Relaxed structures from a DFT study of these cases:
- tricarbonyl(trimethylenemethane)ruthenium adsorbed on a full inhibitor layer of 1-hexyne (bound by BuCCH → C6H9* + ½ H2; 5.6 per nm²) on bare TiN(100)
- the reaction Ru(tmm)(CO)3 → Ru(tmm)(CO)2* + CO* (Ru(tmm)(CO)3 = tricarbonyl(trimethylenemethane)ruthenium) at a full inhibitor layer of 1-hexyne (bound by BuCCH → C6H9* + ½ H2; 5.6 per nm²) on bare TiN(100)
- tricarbonyl(trimethylenemethane)ruthenium adsorbed on a full inhibitor layer of 1-hexyne (bound by BuCCH → C6H9* + ½ H2; 5.6 per nm²), less one molecule per cell, on bare TiN(100)
- the reaction Ru(tmm)(CO)3 → Ru(tmm)(CO)2* + CO* (Ru(tmm)(CO)3 = tricarbonyl(trimethylenemethane)ruthenium) at a full inhibitor layer of 1-hexyne (bound by BuCCH → C6H9* + ½ H2; 5.6 per nm²), less one molecule per cell, on bare TiN(100)

They can include metastable forms and reference structures, such as a clean host or a free molecule. Learned potentials proposed many of the starting structures, and made any amorphous part.

A slab (C67H96N80O3RuTi80), relaxed in r2SCAN+rVV10 with the first 80 atoms held:
327
Lattice="13.3585 0 0 0 13.3585 0 0 0 32.5" pbc="T T F"
N 0 0 6
N 6.679 0 6
Ti 4.676 0.668 6
Ti 11.355 0.668 6
N 2.672 1.336 6
N 9.351 1.336 6
Ti 0.668 2.004 6
Ti 7.347 2.004 6
N 5.343 2.672 6
N 12.023 2.672 6
Ti 3.34 3.34 6
Ti 10.019 3.34 6
N 1.336 4.008 6
N 8.015 4.008 6
Ti 6.011 4.676 6
Ti 12.691 4.676 6
N 4.008 5.343 6
N 10.687 5.343 6
Ti 2.004 6.011 6
Ti 8.683 6.011 6
N 0 6.679 6
N 6.679 6.679 6
Ti 4.676 7.347 6
Ti 11.355 7.347 6
N 2.672 8.015 6
N 9.351 8.015 6
Ti 0.668 8.683 6
Ti 7.347 8.683 6
N 5.343 9.351 6
N 12.023 9.351 6
Ti 3.34 10.019 6
Ti 10.019 10.019 6
N 1.336 10.687 6
N 8.015 10.687 6
Ti 6.011 11.355 6
Ti 12.691 11.355 6
N 4.008 12.023 6
N 10.687 12.023 6
Ti 2.004 12.691 6
Ti 8.683 12.691 6
Ti 0 0 8.112
Ti 6.679 0 8.112
N 4.676 0.668 8.112
N 11.355 0.668 8.112
Ti 2.672 1.336 8.112
Ti 9.351 1.336 8.112
N 0.668 2.004 8.112
N 7.347 2.004 8.112
Ti 5.343 2.672 8.112
Ti 12.023 2.672 8.112
N 3.34 3.34 8.112
N 10.019 3.34 8.112
Ti 1.336 4.008 8.112
Ti 8.015 4.008 8.112
N 6.011 4.676 8.112
N 12.691 4.676 8.112
Ti 4.008 5.343 8.112
Ti 10.687 5.343 8.112
N 2.004 6.011 8.112
N 8.683 6.011 8.112
Ti 0 6.679 8.112
Ti 6.679 6.679 8.112
N 4.676 7.347 8.112
N 11.355 7.347 8.112
Ti 2.672 8.015 8.112
Ti 9.351 8.015 8.112
N 0.668 8.683 8.112
N 7.347 8.683 8.112
Ti 5.343 9.351 8.112
Ti 12.023 9.351 8.112
N 3.34 10.019 8.112
N 10.019 10.019 8.112
Ti 1.336 10.687 8.112
Ti 8.015 10.687 8.112
N 6.011 11.355 8.112
N 12.691 11.355 8.112
Ti 4.008 12.023 8.112
Ti 10.687 12.023 8.112
N 2.004 12.691 8.112
N 8.683 12.691 8.112
N 0 0.002 10.235
N 6.681 0 10.244
Ti 4.676 0.675 10.228
N 2.676 1.339 10.246
Ti 0.67 1.996 10.243
Ti 7.361 2 10.237
Ti 3.339 3.344 10.231
Ti 6.014 4.676 10.233
Ti 12.692 4.682 10.24
N 4.006 5.343 10.245
Ti 2.003 6.018 10.238
Ti 8.683 6.002 10.234
Ti 4.674 7.34 10.227
Ti 11.353 7.345 10.226
N 9.344 8.012 10.247
Ti 0.667 8.679 10.236
Ti 7.34 8.682 10.218
N 5.337 9.351 10.237
Ti 3.334 10.024 10.224
Ti 10.022 10.015 10.228
N 1.335 10.689 10.246
N 8.018 10.691 10.247
Ti 6.013 11.356 10.219
Ti 12.7 11.364 10.241
N 4.007 12.027 10.248
Ti 1.998 12.698 10.239
Ti 8.692 12.706 10.235
Ti 11.359 0.669 10.256
N 9.358 1.335 10.253
N 5.348 2.674 10.255
N 12.025 2.675 10.266
Ti 10.015 3.325 10.253
N 1.336 4.009 10.251
N 8.017 4.003 10.254
N 10.685 5.338 10.254
N 0.001 6.681 10.258
N 6.681 6.678 10.253
N 2.673 8.017 10.253
N 12.025 9.352 10.253
N 10.691 12.02 10.253
Ti 8.009 10.692 12.249
Ti 0.015 0.012 12.283
N 4.685 0.675 12.302
N 11.368 0.665 12.34
Ti 9.359 1.317 12.322
N 0.692 2.012 12.32
N 7.342 1.979 12.303
Ti 5.351 2.677 12.265
N 3.343 3.342 12.315
Ti 1.341 4.012 12.252
N 6.011 4.685 12.296
N 12.7 4.699 12.324
Ti 10.683 5.353 12.26
N 8.677 5.987 12.315
Ti 6.683 6.687 12.269
N 4.676 7.33 12.283
N 11.313 7.356 12.289
Ti 2.684 8.022 12.266
N 0.676 8.684 12.304
N 7.309 8.708 12.265
Ti 12.024 9.334 12.264
N 3.332 10.035 12.28
N 10.011 9.992 12.308
N 6.006 11.333 12.291
N 12.698 11.344 12.315
Ti 4.01 12.03 12.252
N 2.019 12.687 12.325
N 8.682 12.683 12.308
N 10.023 3.349 12.362
N 1.996 6.022 12.365
Ti 6.682 0.006 12.483
Ti 2.697 1.357 12.514
Ti 12.029 2.688 12.47
Ti 8 4.016 12.523
Ti 4.016 5.355 12.504
Ti 0.002 6.687 12.529
Ti 9.333 8.029 12.472
Ti 5.348 9.362 12.469
Ti 1.355 10.675 12.497
Ti 10.703 11.987 12.472
O 13.323 13.313 14.447
O 9.527 1.255 14.508
C 7.652 3.748 14.539
C 4.134 5.226 14.549
C 12.92 7.005 14.534
C 8.729 7.941 14.455
C 4.94 9.13 14.478
C 10.541 11.733 14.524
C 6.51 13.077 14.509
C 2.83 1.267 14.57
C 12.347 2.915 14.582
C 1.316 10.524 14.569
C 10.221 1.655 15.353
H 1.405 4.476 15.361
C 4.241 8.718 15.401
C 13.169 12.721 15.41
C 12.222 7.383 15.477
C 8.063 7.69 15.457
C 6.147 12.484 15.52
C 7.422 3.146 15.586
C 12.979 3.395 15.559
C 9.98 11.606 15.608
C 2.839 0.88 15.735
C 4.266 4.812 15.697
C 0.925 10.376 15.727
O 9.918 5.13 16.089
C 0.779 4.067 16.167
H 10.324 7.406 16.25
H 2.381 8.375 16.255
H 11.125 8.929 16.27
C 10.351 4.107 16.374
H 6.315 7.223 16.488
C 11.288 7.863 16.48
C 3.44 8.229 16.501
H 4.653 11.482 16.542
H 1.388 3.277 16.619
H 3.584 7.145 16.574
H 7.967 1.498 16.714
Ru 11.231 2.473 16.681
H 0.547 6.135 16.714
C 7.393 7.298 16.68
H 6.23 10.804 16.744
H 8.396 10.84 16.703
C 5.702 11.764 16.691
H 6.273 1.865 16.762
C 7.264 2.338 16.78
C 9.202 11.572 16.828
H 7.732 6.282 16.93
H 12.585 10.248 16.872
H 8.706 12.547 16.926
H 5.006 3.367 16.985
C 4.336 4.231 17.021
C 0.305 10.106 17.013
C 2.696 0.31 17.06
H 1.725 13.162 17.086
C 0.478 5.166 17.205
H 0.438 9.041 17.233
H 3.426 12.866 17.198
H 3.352 3.816 17.252
H 12.051 13.179 17.403
H 0.144 0.95 17.477
H 12.803 5.059 17.529
C 12.441 0.803 17.616
H 7.121 9.178 17.711
H 3.588 9.992 17.708
C 3.767 8.921 17.828
H 5.358 0.132 17.935
C 7.637 8.227 17.883
H 2.153 2.149 18.042
H 5.81 5.441 18.028
C 11.597 7.668 17.983
H 8.704 8.466 17.958
H 4.837 8.813 18.038
H 0.45 11.98 18.048
C 5.879 12.532 18.003
C 7.487 3.068 18.109
H 8.507 3.457 18.131
H 2.344 5.617 18.141
H 4.212 6.096 18.104
H 12.659 7.478 18.137
H 10.328 10.217 18.059
C 9.971 11.25 18.112
H 6.935 12.776 18.133
C 2.791 1.283 18.24
H 6.836 3.937 18.167
C 4.765 5.16 18.162
C 0.722 10.94 18.231
H 10.861 11.879 18.185
H 9.868 0.604 18.26
H 3.812 1.672 18.319
H 9.749 6.614 18.315
C 1.412 5.124 18.41
H 11.152 5.598 18.43
H 1.807 10.916 18.365
C 10.33 1.559 18.473
C 11.753 1.635 18.532
H 11.394 8.615 18.492
H 13.325 3.097 18.611
H 1.681 4.086 18.627
C 12.257 2.951 18.676
C 10.776 6.589 18.688
H 1.887 8.486 18.75
C 2.949 8.39 18.992
H 9.77 2.23 19.105
H 3.124 7.318 19.105
H 6.085 7.36 19.076
H 4.303 11.569 19.083
H 7.801 1.234 19.194
C 7.148 7.592 19.178
H 5.836 10.754 19.195
C 5.376 11.748 19.202
H 6.183 1.856 19.311
C 7.234 2.163 19.308
H 11.705 3.657 19.286
H 7.652 6.625 19.304
H 12.306 10.393 19.297
H 8.23 10.793 19.28
C 9.113 11.435 19.354
H 8.738 12.464 19.38
H 1.319 0.33 19.46
C 4.541 4.514 19.525
C 0.018 10.469 19.501
C 2.359 0.652 19.554
H 5.122 3.591 19.585
H 3.497 4.202 19.599
H 0.613 6.789 19.571
C 0.87 5.736 19.692
H 2.942 13.101 19.737
H 0.344 9.454 19.756
H 13.332 5.211 20.026
C 10.771 6.765 20.2
C 3.246 9.077 20.317
H 3.022 10.145 20.272
C 7.354 8.434 20.427
H 6.784 9.365 20.383
H 1.611 5.674 20.495
H 10.322 7.721 20.477
C 5.637 12.43 20.535
H 13.164 12.382 20.495
H 5.165 0.057 20.574
H 1.88 2.494 20.592
C 7.583 2.811 20.64
H 11.782 6.753 20.612
H 8.403 8.7 20.562
H 4.302 8.973 20.583
H 10.29 10.146 20.649
C 9.864 11.153 20.646
C 2.49 1.598 20.738
H 8.648 3.056 20.696
C 4.875 5.406 20.714
H 5.928 5.692 20.721
H 10.198 5.976 20.695
H 4.289 6.328 20.698
C 0.224 11.391 20.693
H 6.708 12.573 20.702
H 7.032 3.741 20.785
H 10.689 11.857 20.776
H 3.525 1.923 20.876
H 1.283 11.522 20.926
H 2.653 8.648 21.128
H 7.031 7.895 21.321
H 5.244 11.841 21.367
H 7.352 2.151 21.479
H 9.209 11.238 21.516
H 13.091 10.996 21.585
H 2.161 1.123 21.665
H 4.664 4.894 21.655

A slab (C67H96N80O3RuTi80), relaxed in r2SCAN+rVV10 with the first 80 atoms held:
327
Lattice="13.3585 0 0 0 13.3585 0 0 0 32.5" pbc="T T F"
N 0 0 6
N 6.679 0 6
Ti 4.676 0.668 6
Ti 11.355 0.668 6
N 2.672 1.336 6
N 9.351 1.336 6
Ti 0.668 2.004 6
Ti 7.347 2.004 6
N 5.343 2.672 6
N 12.023 2.672 6
Ti 3.34 3.34 6
Ti 10.019 3.34 6
N 1.336 4.008 6
N 8.015 4.008 6
Ti 6.011 4.676 6
Ti 12.691 4.676 6
N 4.008 5.343 6
N 10.687 5.343 6
Ti 2.004 6.011 6
Ti 8.683 6.011 6
N 0 6.679 6
N 6.679 6.679 6
Ti 4.676 7.347 6
Ti 11.355 7.347 6
N 2.672 8.015 6
N 9.351 8.015 6
Ti 0.668 8.683 6
Ti 7.347 8.683 6
N 5.343 9.351 6
N 12.023 9.351 6
Ti 3.34 10.019 6
Ti 10.019 10.019 6
N 1.336 10.687 6
N 8.015 10.687 6
Ti 6.011 11.355 6
Ti 12.691 11.355 6
N 4.008 12.023 6
N 10.687 12.023 6
Ti 2.004 12.691 6
Ti 8.683 12.691 6
Ti 0 0 8.112
Ti 6.679 0 8.112
N 4.676 0.668 8.112
N 11.355 0.668 8.112
Ti 2.672 1.336 8.112
Ti 9.351 1.336 8.112
N 0.668 2.004 8.112
N 7.347 2.004 8.112
Ti 5.343 2.672 8.112
Ti 12.023 2.672 8.112
N 3.34 3.34 8.112
N 10.019 3.34 8.112
Ti 1.336 4.008 8.112
Ti 8.015 4.008 8.112
N 6.011 4.676 8.112
N 12.691 4.676 8.112
Ti 4.008 5.343 8.112
Ti 10.687 5.343 8.112
N 2.004 6.011 8.112
N 8.683 6.011 8.112
Ti 0 6.679 8.112
Ti 6.679 6.679 8.112
N 4.676 7.347 8.112
N 11.355 7.347 8.112
Ti 2.672 8.015 8.112
Ti 9.351 8.015 8.112
N 0.668 8.683 8.112
N 7.347 8.683 8.112
Ti 5.343 9.351 8.112
Ti 12.023 9.351 8.112
N 3.34 10.019 8.112
N 10.019 10.019 8.112
Ti 1.336 10.687 8.112
Ti 8.015 10.687 8.112
N 6.011 11.355 8.112
N 12.691 11.355 8.112
Ti 4.008 12.023 8.112
Ti 10.687 12.023 8.112
N 2.004 12.691 8.112
N 8.683 12.691 8.112
N 6.68 0 10.24
Ti 4.675 0.673 10.23
Ti 11.359 0.654 10.25
N 2.677 1.339 10.245
N 9.357 1.331 10.247
Ti 0.679 1.995 10.24
Ti 7.357 1.996 10.231
N 12.027 2.668 10.249
Ti 3.338 3.347 10.235
Ti 10.016 3.326 10.243
N 1.332 4.012 10.248
N 8.011 4.001 10.242
Ti 6.003 4.683 10.23
Ti 12.681 4.683 10.247
N 4.005 5.348 10.249
Ti 2.012 6.015 10.239
Ti 8.685 5.997 10.228
Ti 4.68 7.347 10.231
Ti 11.343 7.342 10.225
N 2.674 8.019 10.248
N 9.339 8.015 10.241
Ti 0.662 8.699 10.234
Ti 7.334 8.688 10.221
N 5.34 9.354 10.236
Ti 3.347 10.026 10.227
Ti 10.04 10.014 10.241
N 1.341 10.693 10.245
N 8.022 10.689 10.248
Ti 6.011 11.358 10.225
N 4.008 12.028 10.25
Ti 1.998 12.694 10.241
Ti 8.687 12.699 10.234
N 0.001 13.355 10.24
N 5.346 2.675 10.253
N 10.682 5.333 10.257
N -0.001 6.686 10.274
N 6.682 6.68 10.255
N 12.025 9.345 10.278
Ti 12.698 11.348 10.252
N 10.692 12.014 10.254
Ti 1.333 4.026 12.247
N 11.27 7.322 12.234
Ti 2.685 8.022 12.248
Ti 8.011 10.695 12.249
N 4.684 0.676 12.304
N 11.364 0.655 12.33
Ti 9.35 1.318 12.306
N 0.705 2.004 12.302
N 7.339 1.987 12.302
Ti 5.347 2.676 12.26
N 3.341 3.348 12.328
N 10.023 3.33 12.343
N 6.002 4.688 12.293
N 12.698 4.71 12.338
Ti 10.671 5.328 12.312
N 8.666 5.979 12.28
Ti 6.685 6.69 12.273
N 4.679 7.35 12.322
N 0.723 8.717 12.261
N 7.312 8.711 12.268
N 3.355 10.029 12.3
N 10.013 9.988 12.34
N 6.013 11.348 12.304
N 12.703 11.332 12.349
Ti 4.014 12.034 12.256
N 2.022 12.69 12.324
N 8.675 12.684 12.305
Ti 0.021 13.354 12.289
Ti 12.029 2.65 12.399
N 1.994 6.032 12.367
Ti 9.334 8.023 12.447
Ti 12.036 9.306 12.368
Ti 6.682 0.011 12.492
Ti 2.694 1.357 12.517
Ti 7.996 4.018 12.47
Ti 4.026 5.356 12.52
Ti 13.333 6.722 12.451
Ti 5.351 9.369 12.516
Ti 1.363 10.679 12.515
Ti 10.704 11.989 12.477
C 12.719 7.68 14.264
C 8.758 7.81 14.42
O 9.474 1.332 14.516
C 12.482 2.697 14.462
C 7.712 3.908 14.495
C 10.479 11.892 14.531
C 6.546 13.214 14.532
O 13.304 13.228 14.493
C 2.816 1.244 14.581
C 4.166 5.232 14.583
C 5.199 9.308 14.57
C 1.467 10.561 14.589
O 10.538 5.158 14.718
H 0.907 5.697 14.693
C 12.091 8.32 15.11
C 10.174 1.821 15.3
H 1.884 3.651 15.268
C 13.214 3.139 15.38
C 8.111 7.461 15.403
C 10.657 4.353 15.548
C 13.087 12.711 15.483
C 7.479 3.415 15.593
C 9.961 11.843 15.641
C 6.238 12.784 15.639
C 0.662 5.407 15.717
C 4.811 9.02 15.7
C 2.772 0.905 15.76
C 4.225 4.855 15.751
H 12.945 5.544 15.815
H 10.306 9.067 15.848
C 1.351 10.352 15.796
C 0.996 3.916 15.856
C 11.346 8.967 16.177
H 1.082 7.376 16.31
H 11.719 9.991 16.295
H 6.428 6.785 16.425
Ru 11.26 2.803 16.455
H 2.441 6.292 16.498
C 1.364 6.375 16.648
C 7.478 7.029 16.628
H 6.325 2.227 16.842
H 3.286 8.162 16.786
H 8.567 10.884 16.821
H 4.833 11.81 16.791
H 8.039 1.944 16.934
C 7.291 2.743 16.856
H 1.244 3.664 16.887
H 7.939 6.083 16.937
C 9.218 11.768 16.88
C 5.848 12.206 16.905
H 8.54 12.632 16.915
H 9.907 6.774 16.965
C 4.303 8.528 16.966
C 2.549 0.367 17.09
H 3.185 3.728 17.119
C 4.131 4.273 17.079
H 11.516 6.149 17.136
H 0.206 9.26 17.082
H 6.472 11.325 17.099
H 1.583 13.207 17.06
H 4.897 3.5 17.184
H 4.873 7.636 17.244
C 1.071 9.918 17.155
H 3.28 12.935 17.293
H 0.039 1.256 17.416
H 11.882 0.232 17.526
C 11.36 8.252 17.538
H 7.022 8.946 17.502
H 1.879 9.272 17.502
C 12.336 1.206 17.609
C 10.802 6.843 17.581
C 7.6 8.054 17.766
H 8.642 8.381 17.84
H 5.271 0.657 17.92
H 3.688 10.369 17.908
H 0.098 11.716 17.867
H 1.887 2.195 18.029
H 6.677 4.467 17.987
H 12.369 8.228 17.958
C 7.403 3.659 18.076
H 8.386 4.139 18.059
C 0.997 6.207 18.115
C 5.916 13.153 18.107
H 6.931 0.191 18.2
H 3.512 6.047 18.153
H 10.772 8.876 18.222
C 4.289 9.49 18.158
H 10.715 10.863 18.153
C 0.798 10.965 18.241
C 10.007 11.694 18.191
H 9.766 1.315 18.329
C 2.539 1.35 18.268
C 12.34 3.501 18.343
H 0.056 3.565 18.267
C 4.197 5.211 18.289
H 13.275 6.198 18.251
H 5.3 9.853 18.348
H 10.604 12.596 18.33
H 3.538 1.772 18.415
C 11.739 2.215 18.411
C 10.31 2.252 18.387
H 5.195 5.645 18.362
H 1.383 5.276 18.536
H 1.728 11.489 18.478
H 1.398 7.02 18.724
H 11.851 4.326 18.838
H 9.821 3.052 18.923
C 10.51 6.433 19.019
H 6.09 7.211 19.031
H 10.04 5.449 19.077
C 7.146 7.48 19.101
H 2.748 8.422 19.205
H 8.388 10.695 19.173
H 7.68 6.542 19.281
H 12.612 9.906 19.293
H 4.492 12.071 19.282
H 1.061 0.255 19.353
H 7.87 2.068 19.449
H 6.182 2.48 19.378
C 7.184 2.918 19.384
C 3.742 8.827 19.416
C 9.067 11.529 19.376
C 5.504 12.466 19.4
C 2.041 0.696 19.549
H 2.879 3.998 19.465
H 9.838 7.149 19.497
C 0.235 10.335 19.512
H 8.436 12.422 19.457
C 3.851 4.488 19.582
H 11.425 6.407 19.619
H 6.146 11.593 19.559
H 4.36 7.961 19.665
H 4.568 3.68 19.757
H 0.868 9.495 19.823
H 2.702 13.222 19.815
H 6.791 9.348 20.148
C 7.338 8.412 20.286
H 8.392 8.668 20.428
H 3.039 10.622 20.415
H 12.838 12.178 20.367
H 4.917 0.879 20.508
H 1.236 2.471 20.496
C 5.56 0.003 20.627
C 7.356 3.807 20.607
H 6.673 4.659 20.571
C 3.661 9.748 20.625
H 10.416 10.402 20.644
C 1.925 1.654 20.726
H 8.373 4.206 20.662
H 3.02 6.16 20.683
C 0.097 11.325 20.661
C 9.789 11.297 20.693
H 6.576 0.363 20.811
C 3.801 5.404 20.796
H 4.75 5.93 20.939
H 4.648 10.109 20.919
H 10.44 12.139 20.939
H 2.89 2.095 20.986
H 1.068 11.715 20.972
H 6.981 7.956 21.212
H 7.162 3.261 21.533
H 3.225 9.232 21.483
H 12.986 10.861 21.53
H 9.085 11.166 21.518
H 5.227 12.827 21.52
H 1.544 1.14 21.611
H 3.594 4.842 21.709

A slab (C60H90N80Ti80), relaxed in r2SCAN+rVV10 with the first 80 atoms held:
310
Lattice="13.3585 0 0 0 13.3585 0 0 0 30" pbc="T T F"
N 0 0 6
N 6.679 0 6
Ti 4.676 0.668 6
Ti 11.355 0.668 6
N 2.672 1.336 6
N 9.351 1.336 6
Ti 0.668 2.004 6
Ti 7.347 2.004 6
N 5.343 2.672 6
N 12.023 2.672 6
Ti 3.34 3.34 6
Ti 10.019 3.34 6
N 1.336 4.008 6
N 8.015 4.008 6
Ti 6.011 4.676 6
Ti 12.691 4.676 6
N 4.008 5.343 6
N 10.687 5.343 6
Ti 2.004 6.011 6
Ti 8.683 6.011 6
N 0 6.679 6
N 6.679 6.679 6
Ti 4.676 7.347 6
Ti 11.355 7.347 6
N 2.672 8.015 6
N 9.351 8.015 6
Ti 0.668 8.683 6
Ti 7.347 8.683 6
N 5.343 9.351 6
N 12.023 9.351 6
Ti 3.34 10.019 6
Ti 10.019 10.019 6
N 1.336 10.687 6
N 8.015 10.687 6
Ti 6.011 11.355 6
Ti 12.691 11.355 6
N 4.008 12.023 6
N 10.687 12.023 6
Ti 2.004 12.691 6
Ti 8.683 12.691 6
Ti 0 0 8.112
Ti 6.679 0 8.112
N 4.676 0.668 8.112
N 11.355 0.668 8.112
Ti 2.672 1.336 8.112
Ti 9.351 1.336 8.112
N 0.668 2.004 8.112
N 7.347 2.004 8.112
Ti 5.343 2.672 8.112
Ti 12.023 2.672 8.112
N 3.34 3.34 8.112
N 10.019 3.34 8.112
Ti 1.336 4.008 8.112
Ti 8.015 4.008 8.112
N 6.011 4.676 8.112
N 12.691 4.676 8.112
Ti 4.008 5.343 8.112
Ti 10.687 5.343 8.112
N 2.004 6.011 8.112
N 8.683 6.011 8.112
Ti 0 6.679 8.112
Ti 6.679 6.679 8.112
N 4.676 7.347 8.112
N 11.355 7.347 8.112
Ti 2.672 8.015 8.112
Ti 9.351 8.015 8.112
N 0.668 8.683 8.112
N 7.347 8.683 8.112
Ti 5.343 9.351 8.112
Ti 12.023 9.351 8.112
N 3.34 10.019 8.112
N 10.019 10.019 8.112
Ti 1.336 10.687 8.112
Ti 8.015 10.687 8.112
N 6.011 11.355 8.112
N 12.691 11.355 8.112
Ti 4.008 12.023 8.112
Ti 10.687 12.023 8.112
N 2.004 12.691 8.112
N 8.683 12.691 8.112
N 6.678 0 10.246
Ti 4.675 0.671 10.232
Ti 11.357 0.666 10.239
N 2.672 1.335 10.242
Ti 0.668 2.005 10.232
Ti 7.345 2.003 10.229
N 12.026 2.671 10.248
Ti 3.338 3.342 10.232
Ti 10.027 3.334 10.227
N 8.017 4.002 10.242
Ti 6.012 4.682 10.232
Ti 12.695 4.676 10.233
N 10.689 5.343 10.246
Ti 2.005 6.014 10.242
Ti 8.681 6.004 10.223
Ti 4.677 7.344 10.237
Ti 11.36 7.349 10.225
N 9.348 8.018 10.244
Ti 0.672 8.688 10.236
Ti 7.338 8.689 10.225
N 5.338 9.351 10.245
Ti 3.338 10.021 10.236
Ti 10.025 10.026 10.233
N 1.336 10.689 10.248
N 8.017 10.691 10.249
Ti 6.009 11.356 10.23
Ti 12.693 11.354 10.241
Ti 2.004 12.687 10.234
Ti 8.685 12.695 10.233
N 0.002 0 10.253
N 9.352 1.336 10.251
N 5.343 2.676 10.251
N 1.337 4.01 10.253
N 4.007 5.344 10.257
N 0.005 6.681 10.257
N 6.682 6.682 10.254
N 2.674 8.016 10.255
N 12.025 9.352 10.255
N 4.008 12.025 10.252
N 10.69 12.024 10.254
Ti 10.689 5.346 12.246
Ti 0.01 0.007 12.259
N 4.673 0.678 12.311
N 11.359 0.673 12.345
Ti 9.347 1.339 12.256
N 0.674 2.004 12.301
N 7.337 1.987 12.303
Ti 5.344 2.683 12.261
N 3.332 3.329 12.303
N 10.039 3.338 12.301
Ti 1.332 4.005 12.259
N 6.041 4.678 12.298
N 12.697 4.693 12.321
N 8.685 5.976 12.276
Ti 6.698 6.684 12.272
N 4.675 7.33 12.313
N 11.322 7.353 12.283
Ti 2.677 8.024 12.263
N 0.679 8.692 12.301
N 7.322 8.71 12.278
Ti 12.027 9.338 12.268
N 3.338 10.028 12.318
N 10.017 10.005 12.331
Ti 8.014 10.698 12.253
N 6.007 11.338 12.307
N 12.694 11.358 12.338
Ti 4.009 12.025 12.259
N 2.004 12.681 12.311
N 8.677 12.701 12.313
N 2.006 6.015 12.379
Ti 9.351 8.028 12.441
Ti 6.683 0.013 12.499
Ti 2.689 1.348 12.5
Ti 12.016 2.667 12.517
Ti 8.012 4.02 12.493
Ti 4.015 5.354 12.515
Ti 0.009 6.678 12.506
Ti 5.354 9.357 12.512
Ti 1.337 10.696 12.541
Ti 10.702 12.024 12.513
C 8.824 7.736 14.416
C 2.58 1.198 14.537
C 8.126 3.698 14.522
C 4.28 4.967 14.53
C 13 7.047 14.513
C 6.493 13.139 14.535
C 12.221 2.774 14.558
C 5.167 9.107 14.554
C 1.318 10.581 14.602
C 10.508 11.934 14.558
C 8.435 2.932 15.433
C 8.209 7.266 15.368
C 12.339 7.601 15.391
C 4.62 4.244 15.465
C 2.206 0.79 15.632
C 4.75 8.601 15.594
C 9.955 11.714 15.631
C 6.084 12.619 15.57
C 12.708 3.036 15.655
C 1.233 10.239 15.78
H 1.876 3.86 15.901
H 10.473 8.284 15.947
H 9.495 1.233 15.953
H 0.816 5.248 16.087
H 5.662 2.589 16.183
C 8.84 1.974 16.437
H 6.539 6.509 16.352
C 11.493 8.281 16.352
H 11.791 9.336 16.402
C 4.946 3.337 16.549
C 1.199 4.36 16.6
C 7.594 6.721 16.553
H 3.15 7.713 16.564
H 4.523 11.769 16.643
H 8.575 10.573 16.675
H 7.961 1.41 16.78
H 4.035 2.778 16.8
H 8.05 5.744 16.764
C 4.201 7.958 16.772
C 9.206 11.458 16.842
C 5.591 11.989 16.777
C 1.683 0.281 16.879
H 0.59 0.397 16.859
C 0.014 3.418 16.883
H 4.685 6.983 16.914
H 6.078 11.013 16.895
H 1.859 12.561 16.901
H 8.511 12.295 16.993
H 0.301 8.947 17.083
C 1.092 9.697 17.12
H 11.689 5.593 17.241
H 10.04 6.137 17.226
H 10.345 3.269 17.265
H 0.362 2.525 17.411
H 1.992 9.135 17.366
H 2.736 5.503 17.525
C 9.585 2.575 17.634
H 12.655 3.901 17.555
H 6.491 4.428 17.581
H 7.193 8.574 17.568
H 10.956 0.953 17.818
C 5.506 4.013 17.807
C 1.979 4.78 17.843
C 10.976 6.221 17.783
C 7.737 7.645 17.768
C 11.469 7.656 17.75
H 5.274 0.43 17.901
H 2.395 2.015 17.938
H 8.788 7.929 17.88
H 3.838 9.754 17.917
H 10.664 10.367 17.999
H 0.09 11.436 17.951
C 5.791 12.836 18.035
C 2.253 0.951 18.139
H 4.862 4.855 18.082
C 4.295 8.77 18.069
C 10.028 11.248 18.118
H 6.854 13.081 18.145
H 8.885 3.158 18.247
H 2.536 3.928 18.248
H 12.465 7.697 18.201
H 3.249 0.549 18.349
H 5.344 8.965 18.305
C 0.808 10.674 18.271
H 10.7 12.097 18.272
H 10.826 8.273 18.39
C 10.233 1.472 18.46
H 1.733 11.206 18.525
H 0.557 6.236 18.584
H 9.469 0.727 18.72
H 6.293 2.239 18.733
H 6.196 6.704 18.931
C 5.604 3.053 18.984
C 1.126 5.378 18.952
C 7.248 6.985 19.046
H 2.595 7.815 18.967
H 0.355 1.15 19.125
H 4.624 2.585 19.141
H 8.415 10.254 19.114
C 10.79 5.741 19.214
H 7.792 6.044 19.179
C 3.626 8.063 19.24
H 4.229 11.932 19.205
H 0.411 4.652 19.345
H 10.419 4.717 19.26
H 12.635 9.581 19.297
C 9.114 11.071 19.322
C 5.302 12.142 19.298
C 1.365 0.797 19.366
H 4.12 7.1 19.418
H 5.792 11.165 19.384
H 8.498 11.972 19.437
H 11.708 2.677 19.502
C 0.277 9.962 19.511
H 1.26 13.099 19.616
C 10.915 1.96 19.729
H 10.075 6.378 19.743
H 0.896 9.084 19.726
H 1.74 5.715 19.79
H 11.729 5.782 19.771
H 7.064 4.133 20.174
H 6.882 8.798 20.183
H 11.365 1.132 20.282
H 2 2.626 20.345
C 6.056 3.724 20.273
C 7.421 7.852 20.283
H 3.142 9.858 20.349
H 10.204 2.457 20.395
H 8.474 8.095 20.45
H 5.09 0.584 20.485
H 5.392 4.553 20.535
C 3.635 8.897 20.513
H 10.474 9.894 20.533
H 12.966 11.745 20.546
C 1.9 1.561 20.569
C 9.859 10.795 20.617
C 5.566 12.961 20.553
C 0.22 10.86 20.738
H 6.637 13.129 20.69
H 4.656 9.105 20.843
H 2.886 1.192 20.862
H 10.525 11.624 20.87
H 1.216 11.205 21.026
H 6.063 3.023 21.109
H 7.048 7.35 21.179
H 3.116 8.393 21.331
H 1.24 1.463 21.434
H 5.187 12.465 21.448
H 9.172 10.653 21.453
H 13.146 10.337 21.593
